Relaxed surfaces of NbV5C3 (C2/m)

Miller indices refer to the conventional cell with roughly a = 9.3 Å, b = 6.7 Å, c = 7.6 Å, beta = 115.7°. A slab's termination, or an adsorbate's site, needn't be the most stable one. Unless it was free, the lattice is the bulk crystal's, which may come from another functional.

A (31-4) slab (36 C, 12 Nb and 60 V atoms), relaxed in r2SCAN with the first 41 atoms held:
108
Lattice="11.0016 0 0 -3.5577 10.6613 0 0 0 25.462" pbc="T T F"
C 6.927 0.769 10.945
V 0.793 4.089 10.865
C 5.103 6.03 11.017
V 4.307 7.875 10.953
V -1.586 7.956 11.141
V 5.882 4.176 11.163
V 8.712 0.055 11.457
V 1.621 6.936 11.479
C 5.933 8.863 11.603
C 7.666 3.462 11.675
V 6.729 7.017 11.667
V 2.8 0.142 11.755
Nb 2.48 9.833 12.042
C 10.322 1.044 12.201
V 9.492 2.898 12.226
C 8.543 6.375 12.201
V 7.594 9.852 12.176
Nb 3.604 2.917 12.359
V 6.843 1.946 12.647
V -0.644 5.732 12.735
C -1.581 9.287 12.727
C 0.151 3.886 12.798
V 0.931 2.033 12.945
V 4.464 5.813 12.923
V 0.203 8.573 13.239
V 7.671 4.793 13.26
V 1.778 4.874 13.448
C 0.982 6.72 13.385
C 2.715 1.319 13.456
V 5.292 8.66 13.537
Nb -2.471 7.689 13.824
V 4.541 0.754 14.008
C 3.592 4.231 13.983
V 2.643 7.708 13.957
C 1.813 9.562 13.983
Nb 9.655 0.773 14.141
V -1.666 10.464 14.428
V 5.407 3.589 14.517
C 4.469 7.144 14.509
C 6.202 1.743 14.58
V -0.487 3.67 14.705
C 3.971 10.582 7.581
V 0.934 1.59 7.768
V 6.578 1.623 7.849
V 4.847 8.738 7.888
V 3.553 1.216 7.991
C 8.251 2.648 8.017
C 6.483 7.699 8.177
V 9.115 0.831 8.299
Nb 4.513 3.662 8.336
V 1.798 4.372 8.357
V 7.363 4.387 8.379
C 9.119 5.426 8.409
C -0.007 0.022 8.451
V -1.066 3.569 8.625
Nb 2.728 7.121 8.786
V 8.267 7.213 8.774
V 5.545 6.301 9.124
C -0.994 8.201 9.118
C 0.824 2.948 9.174
V -0.261 6.313 9.325
V -1.836 10.035 9.297
V 3.385 10.075 9.391
V 6.546 9.192 9.602
C 3.457 0.313 9.779
V 2.613 2.214 9.847
C 1.603 5.661 9.827
V 7.895 2.251 10.077
V 0.55 9.09 10.052
V 5.159 1.373 10.178
Nb -0.068 1.341 10.264
C 2.468 8.487 10.331
C 4.329 3.209 10.364
V 3.397 5.036 10.535
Nb 8.643 5.051 10.56
V 3.49 10.591 14.512
V 7.908 2.764 15.016
V 6.279 6.497 14.972
V 2.763 2.633 15.101
C 7.058 4.617 15.059
C 5.203 9.804 15.225
V 0.358 6.517 15.283
V 7.091 9.297 15.726
Nb 3.83 5.386 15.825
V 8.668 5.659 15.756
C 9.573 2.027 15.925
C 7.876 7.496 15.965
V 4.313 8.291 16.075
Nb 1.419 9.358 16.135
V 0.498 1.419 16.154
C -0.554 4.944 16.239
V -1.367 8.469 16.265
V 5.647 1.645 16.447
C 4.831 3.47 16.469
C -2.308 10.242 16.452
V 8.512 0.477 16.621
V 2.927 0.638 16.746
V 1.242 4.211 16.746
V 6.663 4.403 16.877
C 1.961 2.361 17.111
C 0.358 7.722 17.078
V 2.184 6.87 17.171
Nb 9.336 3.51 17.323
C 4.672 0.367 17.394
Nb 6.348 6.973 17.362
C 2.731 5.049 17.728
V -0.498 6.169 17.704
V 3.492 3.329 17.785

A (51-2) slab (36 C, 12 Nb and 60 V atoms), relaxed in r2SCAN with the first 38 atoms held:
108
Lattice="7.7057 0 0 -0.3023 15.3105 0 0 0 24.8179" pbc="T T F"
V 2.746 5.345 10.343
V 6.276 8.045 10.933
V 1.083 13.201 10.992
V 3.908 3.03 11.057
V 2.915 0.303 11.309
V 5.366 5.396 11.301
C 7.199 6.351 11.417
Nb 0.105 10.508 11.367
C 2.098 3.825 11.523
C 4.561 8.926 11.523
C 1.947 11.48 11.523
C 7.038 14.034 11.524
C 4.702 1.298 11.629
V 6.535 2.254 11.746
V 1.281 7.346 11.738
Nb 3.789 12.452 11.68
V 0.288 4.62 11.99
V 2.81 9.759 12.054
V 5.323 14.915 12.114
V 1.45 2.305 12.704
V 3.963 7.461 12.763
V 6.485 12.6 12.828
Nb 2.984 4.768 13.138
V 5.492 9.874 13.08
V 0.238 14.966 13.072
C 2.373 0.611 13.189
C 7.441 3.186 13.294
C 4.826 5.74 13.295
C 2.212 8.294 13.295
C 4.675 13.395 13.295
C 7.279 10.869 13.401
V 4.16 1.606 13.509
Nb 6.668 6.712 13.451
V 1.407 11.824 13.517
V 5.69 4.019 13.826
V 2.865 14.19 13.761
V 0.497 9.175 13.885
V 4.027 11.875 14.475
C 1.756 2.497 7.736
V 0.904 4.344 7.833
Nb 2.438 6.499 7.82
V 5.814 14.512 7.801
C 4.196 7.595 7.866
V 3.395 9.451 7.943
V 5.101 11.522 7.935
C 6.703 12.721 7.875
C 3.95 15.129 7.902
V 0.072 1.267 7.983
C 6.812 5.124 8.105
Nb 6.02 8.661 8.101
C 1.589 10.189 8.085
V 3.318 3.71 8.345
V 0.601 13.832 8.431
V 2.631 0.867 8.476
V 5.142 6.04 8.695
V -0.071 11.162 8.671
V 1.058 8.803 9.339
V 3.439 13.877 9.273
V 6.297 3.758 9.424
Nb 5.168 0.992 9.528
V 0.072 6.139 9.547
V 2.466 11.296 9.512
C 4.34 12.129 9.635
C 7.025 1.939 9.745
C 4.485 4.474 9.749
C 6.934 9.545 9.715
C 1.864 7.048 9.808
C 1.707 14.717 9.781
Nb 1.23 2.835 9.924
V 6.128 13.131 9.938
V 3.664 8.003 9.959
V 5.117 10.36 10.193
V 0.196 0.205 10.27
V 6.879 1.705 14.548
V 1.656 6.86 14.625
V 0.645 4.089 14.88
V 3.109 9.217 14.859
Nb 5.543 14.384 14.894
C 5.066 2.503 15.037
C 4.909 10.172 15.009
C 7.545 7.675 15.103
C 2.288 12.746 15.069
C -0.252 15.281 15.073
C 2.434 5.091 15.183
Nb 1.907 0.918 15.289
V 4.307 5.924 15.306
V 6.701 11.081 15.271
V 0.476 13.462 15.394
V 3.334 3.343 15.545
V 5.715 8.417 15.478
V 6.844 6.058 16.147
V 1.631 11.18 16.123
V 4.444 1.042 16.342
V 6.172 3.388 16.387
V 3.455 13.51 16.472
C 5.184 7.031 16.733
Nb 0.753 8.559 16.717
C -0.039 12.096 16.713
V 7.003 0.642 16.835
C 2.823 2.09 16.915
C 0.07 4.499 16.943
V 1.672 5.698 16.883
V 3.378 7.769 16.875
V 0.959 2.708 17.016
C 2.577 9.625 16.952
Nb 4.335 10.721 16.998
V 5.869 12.876 16.984
C 5.017 14.723 17.082
